Relaxed structures: Pt3Tl on amorphous HfO2

The learned potential PET-MAD made the oxide and the electrode by melting and quenching. DFT then relaxed the atoms toward forces of 0.1 eV/Å.

A periodic stack of oxide and electrode (Hf42O84Pt50Tl16), relaxed in r2SCAN:
192
Lattice="10.5 0 0 0 10.5 0 0 0 27.2607" pbc="T T T"
Hf 1.083 1.223 0.205
O 7.721 5.061 0.529
Hf 7.638 1.036 0.623
O 9.583 1.915 0.628
Hf 10.28 8.414 0.555
O 5.613 1.938 0.827
O 8.81 9.772 1.193
O 1.059 9.897 1.158
O 10.299 4.462 1.294
O 1.297 7.438 1.542
O 6.698 7.177 1.594
O 6.313 10.09 1.584
O 2.233 5.131 1.807
O 3.788 9.226 1.756
O 5.532 4.472 1.893
O 9.377 7.202 1.977
O 1.184 2.059 2.086
O 7.675 2.65 2.146
Hf 9.729 2.91 2.56
Hf 7.249 5.373 2.555
Hf 7.893 8.569 2.573
Hf 0.593 5.827 2.716
Hf 5.503 2.636 2.827
Hf 2.074 8.875 2.788
O 3.9 1.192 2.866
Hf 5.054 10.048 3.227
O 9.079 4.766 3.42
O 1.418 0.013 3.802
Hf 2.23 2.086 3.759
O 0.945 3.795 3.903
O 6.207 1.204 4.099
O 9.209 1.735 4.12
O 3.951 3.315 4.055
O 7.591 6.72 4.056
O 1.181 7.464 4.086
O 6.56 9.041 4.069
O 9.137 9.262 4.101
O 3.744 8.901 4.346
O 6.673 4.035 4.363
Hf 10.3 0.239 5.011
O 4.843 6.11 5.184
Hf 7.491 2.11 5.412
Hf 8.493 5.454 5.359
O 0.008 5.602 5.483
O 1.12 1.823 5.57
Hf 4.645 4.226 5.7
Hf 7.744 8.94 5.724
O 8.958 3.494 6.04
Hf 4.335 7.787 5.968
O 8.217 0.367 6.143
Hf 0.791 3.78 6.057
Hf 0.546 7.543 6.07
O 2.727 4.048 6.245
O 8.819 7.306 6.294
O 0.135 9.424 6.419
O 5.85 2.724 6.499
O 2.45 7.573 6.638
O 6.018 8.624 6.611
Tl 4.01 0.357 7.82
Pt 8.514 4.005 8.098
Pt 4.554 5.871 8.369
Pt 5.867 3.51 8.473
Pt 2.034 6.843 8.588
Pt 0.547 4.542 8.716
Tl 7.128 6.441 8.719
Pt 9.867 6.951 8.816
Tl 2.987 3.493 8.969
Pt 4.28 8.389 9.152
Tl 8.997 9.643 9.548
Pt 6.278 10.285 9.489
Pt 7.604 2.007 10.025
Tl 10.342 2.356 10.217
Pt 4.698 1.845 10.333
Pt 8.534 4.672 10.592
Pt 6.433 8.041 10.83
Pt 0.924 6.38 10.89
Pt 6.01 4.067 11.002
Tl 3.805 6.475 11.076
Pt 8.924 7.298 11.288
Pt 4.461 9.913 11.457
Tl 1.818 9.967 11.809
Pt 7.165 0.089 12.111
Pt 9.702 9.794 12.378
Pt 3.041 2.077 12.514
Tl 1.58 4.429 12.581
Pt 6.787 6.02 12.569
Pt 0.365 1.773 12.855
Pt 5.639 2.197 12.973
Tl 8.287 2.61 13
Pt 4.404 4.644 13.002
Pt 9.439 5.203 13.057
Pt 0.892 7.656 13.275
Pt 3.528 8.059 13.268
Pt 6.114 8.549 13.462
Pt 8.642 7.714 13.884
Pt 4.268 0.114 13.998
Pt 7.838 10.108 14.824
Pt 5.252 6.501 14.895
Pt 2.144 1.294 15.016
Pt 0.09 3.625 14.997
Pt 2.794 3.829 15.004
Pt 7.8 5.562 15.243
Pt 2.63 6.503 15.215
Pt 10.01 1.07 15.314
Pt 5.592 3.874 15.311
Pt -0.001 6.291 15.42
Pt 10.363 8.971 15.413
Pt 2.433 9.158 15.425
Pt 5.977 1.326 15.574
Pt 8.044 2.918 15.883
Pt 5.307 9.055 15.926
Pt 3.809 0.496 17.016
Tl 7.375 7.676 17.062
Pt 1.66 4.9 17.211
Pt 9.577 4.662 17.299
Pt 8.9 10.019 17.348
Pt 1.12 0.023 17.449
Tl 4.332 5.229 17.381
Pt 7.004 4.933 17.735
Tl 2.419 2.487 18.126
Tl 0.125 7.404 18.106
Tl 3.292 8.409 18.128
Tl 6.391 0.394 18.211
Tl 9.652 2.065 18.297
O 6.909 5.164 19.819
O 2.377 1.941 20.58
O 0.108 6.242 20.775
Hf 6.847 6.946 20.766
O 4.905 7.213 20.848
O 8.486 8.147 20.95
O 7.251 1.556 21.018
Hf 1.665 0.14 21.102
O 9.14 3.733 21.054
O 1.917 8.57 21.139
O 10.18 10.094 21.113
Hf 7.201 3.611 21.211
O 3.747 10.28 21.249
O 5.043 2.947 21.327
O 6.272 9.594 21.26
Hf 10.459 8.024 21.519
Hf 5.401 0.902 21.834
Hf 0.26 4.553 21.756
O 2.397 4.864 21.852
Hf 8.158 10.186 21.861
Hf 3.919 8.423 21.981
Hf 3.137 2.992 22.091
O 7.074 5.794 22.299
O 0.956 2.719 22.52
O 1.517 0.083 23.125
O 7.282 3.492 23.217
O 9.053 1.07 23.255
O 3.996 1.545 23.298
O 6.599 0.627 23.426
O 0.111 8.063 23.513
O 8.129 9.044 23.475
O 0.357 5.439 23.556
O 2.747 7.647 23.62
O 4.546 5.809 23.704
O 4.932 8.87 23.691
Hf 2.484 5.507 23.828
Hf 0.23 1.615 23.986
Hf 6.455 5.205 24.141
O 2.828 3.571 24.211
Hf 7.613 2.038 24.637
O 6.574 7.257 24.735
Hf 1.576 9.144 24.67
Hf 6.678 9.448 24.722
O 9.497 2.852 24.989
Hf 9.84 6.743 24.977
O 5.714 3.255 25.083
Hf 4.413 7.385 25.172
Hf 3.996 2.176 25.294
O 8.246 5.389 25.29
O 0.686 0.334 25.579
O 5.217 0.542 25.635
O 2.833 6.08 25.783
O 7.758 0.326 25.931
O 3.212 8.982 25.92
O 0.635 8.036 25.992
O 5.529 5.671 26.241
O 0.21 5.504 26.259
O 8.732 7.829 26.401
O 5.669 8.521 26.543
O 7.574 2.816 26.607
O 1.062 3.086 26.6
Hf 9.423 3.946 26.739
O 3.024 1.067 26.86
O 3.8 3.641 26.862
Hf 7.071 6.852 26.865
Hf 5.846 3.85 27.214
Hf 2.101 4.737 27.171
Hf 4.404 10.071 27.208

A periodic stack of oxide and electrode (Hf42O84Pt50Tl16), relaxed in r2SCAN:
192
Lattice="10.5 0 0 0 10.5 0 0 0 27.2082" pbc="T T T"
O 7.31 1.15 0.008
O 3.9 4.066 -0.001
O 9.998 0.387 0.201
Hf 3.184 2.113 0.252
O 8.91 3.601 0.475
O 1.913 6.079 0.459
Hf 5.744 0.047 0.634
Hf 6.94 3.069 0.645
Hf 6.237 7.21 0.586
O 4.61 8.821 0.922
O 1.734 8.673 0.961
O 4.418 6.415 1.066
O 7.257 9.032 1.097
O 10.024 5.712 1.249
O 5.083 2.004 1.346
O 9.835 8.46 1.469
O 2.496 0.728 1.62
Hf 0.33 3.84 1.579
Hf 0.495 10.227 1.794
O 2.386 3.3 1.922
O 7.561 6.5 2.005
Hf 3.984 4.713 2.101
Hf 0.798 7.079 2.081
O 5.946 4.241 2.221
O 0.193 1.936 2.374
O 7.544 2.399 2.567
O 5.77 0.044 2.676
Hf 8.239 8.396 2.896
O 9.141 10.359 2.899
O 1.178 5.224 3.119
O 2.639 7.766 3.207
Hf 4.322 9.129 3.176
Hf 2.34 1.759 3.429
Hf 5.781 1.963 3.529
Hf 7.519 4.902 3.494
O 5.927 8.06 3.515
O 3.995 3.068 3.748
O 9.345 3.927 3.714
Hf 9.103 1.675 3.751
O 4.042 5.622 3.841
O 9.877 7.395 3.765
O 1.279 10.393 3.787
O 3.938 0.548 4.189
O 6.307 3.879 4.739
O 7.269 1.224 4.828
O 1.183 2.623 4.79
O 7.594 6.379 4.778
Hf 0.657 4.485 4.914
O 7.957 8.892 4.872
Hf 2.972 6.97 5.062
O 4.116 8.68 5.248
O 9.719 0.867 5.517
Hf 4.446 4.244 5.482
O 2.419 5.048 5.726
Hf 6.145 7.762 5.653
O 1.226 7.882 5.691
Hf 0.82 9.906 5.701
Hf 9.291 7.309 5.869
O 4.824 6.279 6.103
Hf 4.242 0.349 6.22
O 4.521 2.282 6.196
O 9.98 5.421 6.23
Hf 8.025 10.378 6.207
O 6.03 9.826 6.497
O 2.341 0.09 6.674
O 9.701 9.171 6.717
O 7.613 7.538 7.055
Pt 10.29 5.439 8.347
Tl 4.381 4.558 8.73
Tl 1.574 7.486 8.819
Tl 8.197 0.757 9.151
Tl 7.874 4.319 9.228
Pt 8.518 7.182 9.169
Tl 4.484 0.253 9.328
Pt 1.853 4.741 9.862
Pt 5.916 2.51 10.016
Pt 6.053 6.826 9.974
Pt 10.3 8.907 10.631
Tl 1.357 1.422 10.671
Pt 2.48 9.219 10.652
Pt 10.089 3.53 10.841
Pt 7.646 8.998 10.812
Pt 10.261 6.182 10.913
Pt 3.585 6.592 10.933
Pt 3.449 3.143 11.235
Pt 5.088 8.865 11.271
Pt 5.737 4.759 11.486
Pt 9.333 0.779 11.662
Pt 6.422 0.629 11.881
Pt 7.739 2.936 12.032
Pt 7.792 6.58 12.147
Pt 3.74 0.549 12.296
Pt 1.654 4.861 12.499
Pt 1.087 10.031 12.872
Pt 3.223 8.37 13.121
Pt 8.983 8.883 13.079
Pt 5.098 2.791 13.246
Pt 0.837 7.279 13.33
Tl 9.96 3.378 13.648
Tl 4.284 5.797 13.591
Pt 7.115 4.689 13.907
Tl 6.445 9.245 14.098
Pt 9.672 0.724 14.389
Pt 7.074 1.533 14.377
Pt 8.899 6.621 14.534
Pt 2.921 3.634 14.554
Tl 2.462 0.754 14.903
Pt 0.917 5.288 15.071
Pt 6.234 6.781 15.304
Pt 10.376 8.773 15.288
Tl 3.64 8.005 15.702
Pt 4.763 2.089 15.849
Pt 0.715 2.701 16.215
Pt 9.091 4.586 16.259
Pt 6.564 4.006 16.419
Pt 8.534 2.082 16.465
Pt 6.545 0.26 16.719
Pt 10.331 0.271 17.122
Pt 10.203 6.834 17.138
Pt 3.017 3.752 17.231
Pt 3.961 10.295 17.153
Pt 2.278 6.239 17.264
Pt 8.469 8.912 17.251
Pt 1.653 8.893 17.414
Pt 4.899 5.804 17.477
Pt 5.831 8.378 17.482
Pt 7.634 6.425 17.658
Pt 1.989 1.417 18.128
Tl 0.224 4.292 18.579
Tl 5.35 3.046 18.78
Tl 8.085 0.71 19.094
Tl 3.761 7.756 19.37
Tl 0.502 9.491 19.952
O 3.058 1.158 20.235
O 7.503 4.711 20.348
O 0.097 6.913 20.335
Hf 8.554 6.442 20.615
Hf 1.609 2.442 20.843
O 7.87 8.26 20.753
O 5.739 10.311 21.148
O 2.073 4.365 21.166
O 10.354 2.006 21.495
Hf 4.34 0.989 21.777
O 4.952 3.129 21.793
Hf 1.194 6.166 21.834
Hf 6.685 4.284 22.059
O 9.761 5.638 22.219
Hf 7.175 9.385 22.187
O 9.27 10.06 22.307
O 7.247 6.19 22.402
O 3.276 6.254 22.439
O 2.609 2.193 22.631
O 3.285 9.82 22.788
O 8.197 3.333 22.902
Hf 3.421 4.161 22.877
Hf 9.193 1.464 23.021
O 7.222 0.826 23.14
O 1.264 7.854 23.063
O 5.568 8.216 23.257
Hf 3.531 7.926 23.564
O 1.302 4.895 23.686
O 5.335 4.941 23.668
O 8.268 8.345 23.805
Hf 10.297 9.031 23.785
O 4.79 1.139 23.862
Hf 9.632 4.609 23.893
O 0.772 0.307 24.153
Hf 6.92 7.003 24.289
O 10.16 2.758 24.406
Hf 3.077 0.363 24.586
O 3.341 3.78 24.868
O 7.992 5.307 24.871
Hf 6.485 1.053 25.039
O 8.808 0.601 25.094
O 2.951 6.556 25.3
O 3.243 9.021 25.349
Hf 5.16 4.674 25.665
O 10.351 5.398 25.695
O 10.148 8.703 25.691
Hf 0.125 1.465 25.834
O 6.279 2.987 25.771
Hf 1.839 4.958 25.763
O 5.474 6.792 25.817
O 6.571 9.705 25.869
O 2.046 1.095 26.145
O 4.502 0.861 26.351
O 7.921 7.408 26.47
Hf 8.575 9.483 26.613
O 1.086 3.237 26.932
Hf 8.739 5.588 26.89
Hf 3.117 7.691 27.083
O 6.707 5.069 27.161

A periodic stack of oxide and electrode (Hf42O84Pt50Tl16), relaxed in r2SCAN:
192
Lattice="10.5 0 0 0 10.5 0 0 0 27.0724" pbc="T T T"
O 5.232 3.664 0.002
O 2.62 7.693 0.474
Hf 0.864 0.945 0.589
Hf 4.554 5.625 0.574
O 6.689 5.525 0.739
O 8.881 0.713 0.807
Hf 7.611 3.715 0.755
O 8.993 7.334 0.826
O 7.052 9.104 0.853
Hf 3.599 2.721 1.039
O 0.218 9.335 1.137
O 5.253 1.235 1.212
Hf 0.682 7.244 1.222
O 1.553 2.969 1.452
O 9.333 3.298 1.843
O 0.564 5.356 1.831
O 5.054 7.303 1.757
Hf 7.113 7.258 1.768
Hf 3.752 9.01 1.771
O 2.352 10.438 1.763
O 3.905 4.543 2.132
O 0.297 1.106 2.579
O 7.096 2.684 2.594
Hf 8.8 1.325 2.72
O 3.761 2.201 3.018
Hf 0.334 3.839 3.215
O 2.435 8.163 3.199
O 7.285 0.139 3.288
Hf 5.595 1.356 3.281
O 6.774 5.482 3.315
O 10.438 7.97 3.262
Hf 0.913 9.842 3.325
O 4.588 9.938 3.374
O 7.555 7.827 3.658
O 1.843 5.153 4.007
Hf 3.504 3.96 4.111
O 9.397 5.064 4.182
O 9.252 2.613 4.341
O 1.646 2.787 4.418
Hf 7.581 3.965 4.486
O 9.548 10.491 4.501
O 5.571 3.155 4.586
Hf 9.524 6.981 4.706
O 2.113 0.009 4.845
O 4.21 5.87 4.79
Hf 6.087 6.602 4.844
Hf 2.367 6.936 4.83
Hf 7.477 9.545 5.094
O 5.817 0.624 5.297
Hf 4.101 9.755 5.384
O 5.77 8.507 5.543
O 0.64 6.978 5.791
O 7.08 5.357 5.914
Hf 2.107 1.712 5.999
O 8.454 7.982 5.998
Hf 9.156 1.458 6.06
O 3.567 3.197 6.092
O 3.203 8.188 6.092
O 7.517 2.705 6.23
Hf 5.355 2.244 6.497
O 8.043 0.027 6.739
O 3.813 0.75 6.744
O 0.385 1.768 6.914
Tl 2.326 5.122 8.049
Tl 9.886 8.413 8.03
Tl 7.513 4.306 8.589
Pt 5.236 2.903 9.077
Tl 3.597 8.066 9.092
Tl 1.402 0.453 9.26
Tl 6.634 0.551 9.481
Pt 2.662 2.897 9.776
Pt 9.463 6.073 9.827
Pt 9.66 3.419 10.02
Pt 9.223 0.81 10.294
Pt 4.286 5.151 10.444
Tl 6.52 6.824 10.437
Pt 8.931 8.525 10.667
Pt 1.201 4.96 10.791
Pt 1.078 7.596 10.928
Pt 5.48 9.338 11.325
Pt 4.238 1.358 11.355
Pt 2.776 9.667 11.457
Pt 0.85 2.164 11.633
Tl 6.083 3.351 11.755
Pt 3.663 7.243 12.039
Pt 0.229 9.987 12.032
Pt 8.629 2.661 12.3
Pt 2.931 3.67 12.36
Pt 7.903 10.273 12.454
Tl 9.936 6.259 12.792
Pt 7.539 7.699 12.874
Pt 7.573 5.061 13.292
Pt 4.763 5.335 13.452
Pt 2.144 0.863 13.639
Pt 4.593 10.206 13.634
Pt 1.999 5.849 13.737
Pt 1.818 8.61 13.755
Pt 9.901 1.126 14.09
Pt 4.404 2.3 14.084
Tl 0.702 3.539 14.285
Pt 9.619 8.829 14.252
Tl 7.105 1.562 14.398
Pt 4.153 7.806 14.645
Pt 6.787 9.335 14.898
Pt 6.469 6.677 15.121
Pt 6.194 4.04 15.323
Pt 3.324 4.281 15.554
Pt 0.696 7.24 15.73
Pt 0.921 10.151 15.852
Pt 3.667 10.123 16.098
Pt 2.225 1.949 16.297
Pt 8.573 7.558 16.364
Pt 10.042 2.335 16.541
Tl 8.745 4.868 16.494
Pt 8.717 10.438 16.615
Pt 4.782 2.369 16.846
Pt 2.995 6.589 16.762
Pt 7.452 2.374 17.053
Pt 5.21 8.021 17.141
Pt 6.062 0.053 17.182
Tl 1.51 4 17.802
Tl 5.203 5.095 17.902
Pt 10.378 8.777 17.889
Pt 2.535 8.777 18.126
Pt 0.948 0.699 18.379
Pt 3.742 0.646 18.53
Pt 1.094 6.507 18.558
Tl 7.477 8.569 18.707
Tl 9.111 2.351 19.451
O 4.006 1.606 20.392
O 3.478 5.007 20.425
O 0.567 0.399 20.572
Hf 0.703 8.859 20.586
O 0.279 6.689 20.657
Hf 1.588 5.025 20.779
O 9.059 8.847 20.851
O 1.306 3.07 21.15
O 4.934 7.549 21.22
O 6.128 3.68 21.296
Hf 5.113 5.56 21.329
Hf 2.267 1.208 21.375
O 7.748 1.347 21.352
Hf 5.714 1.643 21.63
O 2.475 9.508 21.552
O 9.53 4.511 21.807
O 6.069 10.082 21.785
O 7.183 5.901 22.092
Hf 9.166 6.82 22.115
Hf 4.381 9.123 22.202
Hf 8.146 9.98 22.181
O 0.188 8.269 22.617
Hf 7.713 3.911 22.666
O 3.979 0.846 22.779
O 1.767 5.131 22.754
O 7.7 8.146 23.046
Hf 0.442 3.526 23.149
O 4.535 5.665 23.187
O 1.525 1.736 23.335
O 6.482 2.284 23.419
O 9.487 0.085 23.597
O 9.149 2.863 23.858
O 9.377 5.969 23.867
Hf 6.301 6.842 23.993
O 4.858 8.413 24.014
Hf 0.478 9.26 24.306
O 6.816 4.711 24.381
O 3.814 3.325 24.492
Hf 2.835 5.284 24.582
O 2.105 7.196 24.631
Hf 3.109 1.352 24.659
O 2.438 9.85 24.773
O 1.111 4.159 24.934
Hf 5.73 3.121 25.093
Hf 9.06 1.433 25.322
O 5.034 1.135 25.377
O 9.799 8.251 25.486
O 7.247 7.186 25.641
Hf 3.467 8.219 25.606
O 4.487 6.39 25.697
O 7.754 10.343 25.663
Hf 9.058 6.337 25.765
O 0.018 0.055 25.936
O 7.356 2.363 26.295
O 10.428 2.406 26.473
O 2.608 1.573 26.637
O 0.481 6.259 26.569
O 9.022 4.569 26.693
Hf 6.093 0.171 26.808
O 2.812 4.661 26.788
O 4.534 9.405 26.945
Hf 0.691 4.231 27.036
Hf 8.944 9.304 27.061

A periodic stack of oxide and electrode (Hf42O84Pt50Tl16), relaxed in r2SCAN:
192
Lattice="10.5 0 0 0 10.5 0 0 0 26.9854" pbc="T T T"
Hf 6.411 1.696 0.09
Hf 9.051 9.262 0.212
O 10.494 7.846 0.323
O 2.651 0.196 0.435
Hf 6.324 6.589 0.43
O 5.192 0.127 0.831
O 2.136 5.166 0.808
O 2.525 7.905 0.892
O 7.915 0.6 1.048
O 7.517 8.333 1.167
O 10.201 4.565 1.349
O 0.647 2.028 1.53
O 7.663 5.276 1.477
O 4.74 5.476 1.544
O 4.987 8.099 1.486
O 3.43 2.931 1.558
O 6.064 2.74 1.732
O 10.184 9.915 1.86
Hf 1.511 3.844 2.193
Hf 3.454 0.831 2.278
Hf 6.34 9.611 2.33
Hf 0.93 8.272 2.358
Hf 9.336 1.178 2.451
O 2.319 9.794 2.922
Hf 4.958 3.826 3.031
Hf 8.987 5.107 3.023
O 9.87 7.004 2.994
Hf 4.238 6.953 3.063
O 2.161 6.78 3.199
O 4.89 0.11 3.425
O 8.949 2.988 3.393
O 7.823 10.489 3.504
O 2.989 4.287 3.707
O 2.489 1.723 3.836
O 0.418 4.469 3.817
O 5.791 8.288 3.837
O 5.46 5.55 4.029
O 0.453 8.863 4.33
O 10.085 0.913 4.36
O 5.105 2.814 4.746
O 8.473 5.788 4.812
Hf 1.578 10.486 4.773
Hf 9.574 7.458 5.027
Hf 2.016 5.771 5.064
O 3.729 7.197 5.074
Hf 10.207 2.854 5.239
Hf 8.245 0.233 5.416
Hf 4.981 9.327 5.419
Hf 2.942 2.901 5.608
O 3.179 9.968 5.775
O 6.298 0.37 5.902
O 1.248 1.632 6.009
O 1.236 4.03 6.018
O 0.567 6.715 6.023
O 8.655 8.94 6.027
O 8.492 2.156 6.147
Hf 5.217 5.985 6.122
O 3.544 4.895 6.181
Hf 6.023 2.417 6.63
O 6.389 4.399 6.659
O 5.61 7.939 6.715
O 4.111 2.213 7.033
Tl 1.022 8.952 7.75
Tl 10.21 4.967 8.444
Pt 7.251 5.196 8.516
Pt 4.829 8.439 8.809
Tl 3.552 0.55 8.936
Pt 4.511 5.759 8.938
Tl 7.648 7.91 8.859
Tl 9.243 1.298 9.088
Pt 6.326 1.011 9.178
Pt 2.222 4.495 9.582
Pt 4.697 3.199 9.685
Pt 2.388 7.171 9.662
Pt 10.199 7.471 9.891
Pt 1.335 1.868 9.982
Pt 7.422 3.18 10.159
Pt 1.181 9.621 10.546
Pt 8.6 5.54 10.856
Pt 6.364 9.285 11.04
Pt 9.035 9.611 11.009
Pt 3.74 9.014 11.12
Tl 5.862 6.033 11.247
Pt 0.307 3.889 11.459
Pt 4.862 0.997 11.692
Pt 7.506 1.135 11.879
Pt 3.026 3.336 11.859
Pt 2.266 0.753 12.202
Pt 10.119 1.277 12.261
Pt 5.65 3.48 12.26
Tl 2.429 5.982 12.346
Pt 0.473 7.916 12.429
Pt 8.352 3.506 12.638
Tl 8.119 7.746 12.881
Pt 5.295 7.889 13.151
Pt 9.88 5.589 13.303
Pt 2.633 9.082 13.665
Pt 6.279 10.336 13.791
Tl 1.295 2.848 13.949
Pt 3.861 1.175 14.226
Pt 3.993 3.968 14.316
Pt 6.516 5.059 14.312
Tl 0.133 9.9 14.518
Pt 6.256 2.419 14.618
Pt 8.529 1.07 14.775
Pt 3.587 6.791 14.857
Pt 0.874 7.159 15.033
Pt 8.602 3.635 15.3
Pt 8.069 8.981 15.371
Pt 4.566 9.296 15.492
Pt 8.717 6.402 15.608
Pt 0.369 4.711 15.798
Pt 6.179 7.171 15.766
Pt 0.14 2.085 16.314
Pt 2.498 0.788 16.403
Pt 6.46 0.391 16.533
Pt 2.535 3.426 16.636
Pt 4.773 5.048 16.643
Pt 2.309 8.643 16.776
Pt 2.28 6.035 17.063
Tl 4.924 2.372 17.44
Tl 9.779 7.903 17.556
Tl 7.453 4.74 17.68
Pt 0.493 10.26 17.733
Tl 8.58 0.963 18.032
Pt 4.217 10.116 18.088
Tl 4.763 7.309 18.299
Tl 1.14 4.253 19.007
O 0.852 7.42 20.01
Hf 1.413 9.322 20.038
O 3.51 9.649 20.279
O 1.476 0.929 20.661
O 5.454 0.898 20.698
Hf 3.438 1.341 20.703
O 3.705 3.265 20.673
O 9.886 3.067 20.786
O 5.138 6.054 20.85
O 6.97 8.31 20.943
O 10.082 9.698 20.921
O 8.278 0.931 21.109
Hf 5.349 9.408 21.323
O 7.096 3.951 21.406
O 8.817 6.013 21.38
Hf 10.23 1.308 21.631
Hf 6.727 2.005 21.835
Hf 3.927 4.808 21.941
Hf 6.797 6.21 21.889
Hf 0.692 6.919 21.886
O 2.424 5.971 21.982
Hf 8.521 9.317 22.092
Hf 9.09 4.173 22.216
O 1.75 8.689 22.232
O 3.497 0.679 22.614
O 6.664 10.307 22.734
O 4.639 8.675 23.028
O 0.169 5.228 23.074
O 9.832 7.972 23.081
O 9.386 0.243 23.331
O 5.329 2.58 23.298
O 10.442 2.603 23.318
O 5.414 5.282 23.279
O 2.777 3.452 23.395
O 7.206 7.712 23.387
O 7.868 2.691 23.469
Hf 2.854 9.426 23.702
O 7.934 5.189 23.82
Hf 3.654 1.863 24.361
Hf 6.327 3.977 24.506
Hf 1.136 4.074 24.457
Hf 8.783 6.951 24.482
Hf 6.317 9.337 24.581
O 1.975 0.587 24.718
Hf 9.007 1.591 24.773
O 4.461 10.303 25.092
O 2.56 8.239 25.349
O 7.173 0.615 25.374
O 2.627 5.348 25.372
O 8.28 8.725 25.383
O 10.428 5.719 25.587
O 4.984 2.691 25.845
O 10.312 3.031 25.805
O 2.435 2.832 25.908
O 5.547 8.062 26.01
O 7.706 3.148 26.149
O 5.502 5.159 26.094
O 9.986 0.375 26.183
O 7.943 6.245 26.214
Hf 1.593 6.762 26.48
Hf 1.225 1.305 26.566
Hf 3.772 4.299 26.814
Hf 9.03 4.625 26.785
Hf 3.924 9.075 26.845
